Relaxed surfaces of TiBAu (P-3m1)

Miller indices refer to the conventional cell with roughly a = 3.0 Å, c = 9.8 Å. A slab's termination, or an adsorbate's site, needn't be the most stable one. Unless it was free, the lattice is the bulk crystal's, which may come from another functional.

A (0001) slab (2 Au, 2 B and 2 Ti atoms), relaxed in r2SCAN:
6
Lattice="3.0356 0 0 -1.5178 2.6289 0 0 0 22.1038" pbc="T T F"
Au 1.518 0.876 7.399
Ti 0 0 9.511
B 0 1.753 11.036
B 1.518 0.876 11.067
Ti 0 0 12.593
Au 0 1.753 14.705

A (0001) slab with F added as an adsorbate (6 Au, 6 B, 1 F and 6 Ti atoms), relaxed in r2SCAN with the first 12 atoms held:
19
Lattice="0 5.2577 0 -4.5533 2.6289 0 0 0 22.1038" pbc="T T F"
Au -1.518 0.876 6.149
Au -3.036 3.505 6.149
Au 0 3.505 6.149
Ti 0 0 8.261
Ti -1.518 2.629 8.261
Ti -3.036 5.258 8.261
B -1.518 0.876 9.817
B -3.036 1.753 9.786
B 0 1.753 9.786
B -3.036 3.505 9.817
B 0 3.505 9.817
B -1.518 4.381 9.786
Ti -4.541 2.622 11.356
Ti -1.518 2.643 11.356
Ti -3.048 5.251 11.356
Au -3.058 1.766 13.441
Au -4.531 4.395 13.441
Au -1.518 4.355 13.441
F -1.518 0.876 15.048

A (0001) slab with F added as an adsorbate (6 Au, 6 B, 1 F and 6 Ti atoms), relaxed in r2SCAN with the first 12 atoms held:
19
Lattice="0 5.2577 0 -4.5533 2.6289 0 0 0 22.1038" pbc="T T F"
Au -1.518 0.876 6.149
Au -3.036 3.505 6.149
Au 0 3.505 6.149
Ti 0 0 8.261
Ti -1.518 2.629 8.261
Ti -3.036 5.258 8.261
B -1.518 0.876 9.817
B -3.036 1.753 9.786
B 0 1.753 9.786
B -3.036 3.505 9.817
B 0 3.505 9.817
B -1.518 4.381 9.786
Ti 0 0 11.337
Ti -1.518 2.629 11.361
Ti -3.036 5.258 11.361
Au 0 1.736 13.442
Au -3.05 1.761 13.442
Au -1.503 4.39 13.442
F 0 0 15.119

A (0001) slab with F added as an adsorbate (6 Au, 6 B, 1 F and 6 Ti atoms), relaxed in r2SCAN with the first 12 atoms held:
19
Lattice="0 5.2577 0 -4.5533 2.6289 0 0 0 22.1038" pbc="T T F"
Au -1.518 0.876 6.149
Au -3.036 3.505 6.149
Au 0 3.505 6.149
Ti 0 0 8.261
Ti -1.518 2.629 8.261
Ti -3.036 5.258 8.261
B -1.518 0.876 9.817
B -3.036 1.753 9.786
B 0 1.753 9.786
B -3.036 3.505 9.817
B 0 3.505 9.817
B -1.518 4.381 9.786
Ti 0 0.028 11.357
Ti -1.493 2.615 11.357
Ti -3.06 5.244 11.357
Au -3.036 1.753 13.445
Au -1.518 4.381 13.445
Au 0 1.753 13.458
F 0 1.753 15.49
